Relaxed structures: Pm-3m RuAl(110) on Fm-3m CoSi2(110)

3 cells of RuAl(110) on 2 of CoSi2(110), with [1-11] along [001]; the film is strained by +2.9% and +2.9% in the plane and −1.9% along its normal. The learned potential PET-MAD placed the film on the substrate, for up to three pairs of terminations. DFT then relaxed up to 6 Å on each side of the interface, with the rest of the substrate held and the rest of the film rigid, and the same atoms of each slab alone.

The strained slab of Pm-3m RuAl(110) alone (18 Al and 18 Ru atoms), relaxed in r2SCAN+rVV10:
36
Lattice="0 5.3079 0 -7.5065 0 0 0 0 24" pbc="T T F"
Ru -5.638 0.016 6.856
Al -3.135 0.901 6.895
Ru -0.633 1.785 6.856
Al -5.638 2.67 6.895
Ru -3.135 3.554 6.855
Al -0.633 4.439 6.895
Ru -1.885 0.015 8.931
Al -6.889 0.9 8.889
Ru -4.387 1.784 8.931
Al -1.885 2.669 8.889
Ru -6.889 3.554 8.931
Al -4.387 4.438 8.889
Ru -5.638 0.016 10.959
Al -3.135 0.901 10.975
Ru -0.633 1.785 10.959
Al -5.638 2.67 10.975
Ru -3.135 3.555 10.959
Al -0.633 4.439 10.975
Ru -1.884 0.017 13.037
Al -6.889 0.901 13.017
Ru -4.386 1.786 13.037
Al -1.884 2.67 13.017
Ru -6.888 3.556 13.037
Al -4.386 4.44 13.017
Ru -5.638 0.014 15.059
Al -3.137 0.899 15.096
Ru -0.634 1.783 15.059
Al -5.639 2.668 15.096
Ru -3.136 3.553 15.059
Al -0.635 4.437 15.096
Ru -1.884 0.013 17.107
Al -6.89 0.898 17.084
Ru -4.386 1.782 17.107
Al -1.886 2.667 17.084
Ru -6.888 3.551 17.107
Al -4.388 4.437 17.084
